Relaxed point defects in ScPt3 (P63/mmc)

Each is one defect in a periodic cell, named by the atoms that it adds and removes. Nearby atoms may have rearranged, and its site needn't be the most stable one. Unless it was free, the lattice is the bulk crystal's, which may come from another functional.

One Sc vacancy (Pt36Sc11), relaxed in r2SCAN:
47
Lattice="0 0 9.2535 8.4276 4.8657 0 -8.4276 4.8657 0" pbc="T T T"
Sc 0 0.001 0.006
Pt -4.205 2.438 0.003
Pt -1.379 2.447 0.033
Pt 1.379 2.447 0.033
Pt 4.205 2.438 0.003
Pt 0 4.837 0.033
Pt -5.627 4.871 0.003
Sc -2.808 4.865 0.006
Sc 2.808 4.865 0.006
Pt 5.627 4.871 0.003
Pt -1.405 7.288 0.003
Pt 1.405 7.288 0.003
Pt -1.423 0.865 2.313
Pt 1.423 0.865 2.313
Sc -5.618 3.244 2.313
Pt -2.771 3.201 2.313
Pt 2.771 3.201 2.313
Sc 5.618 3.244 2.313
Pt -4.253 5.699 2.313
Pt -1.349 5.665 2.313
Pt 1.349 5.665 2.313
Pt 4.253 5.699 2.313
Pt 0 8.064 2.313
Sc 0 0.001 4.621
Pt -4.205 2.438 4.624
Pt -1.379 2.447 4.593
Pt 1.379 2.447 4.593
Pt 4.205 2.438 4.624
Pt 0 4.837 4.593
Pt -5.627 4.871 4.624
Sc -2.808 4.865 4.621
Sc 2.808 4.865 4.621
Pt 5.627 4.871 4.624
Pt -1.405 7.288 4.624
Pt 1.405 7.288 4.624
Sc -2.775 1.642 6.94
Sc 2.775 1.642 6.94
Pt 0 1.664 6.94
Pt -4.255 4.043 6.94
Pt -1.368 4.034 6.94
Pt 1.368 4.034 6.94
Pt 4.255 4.043 6.94
Sc 0 6.448 6.94
Pt -2.819 6.529 6.94
Pt 2.819 6.529 6.94
Pt -1.435 8.891 6.94
Pt 1.435 8.891 6.94
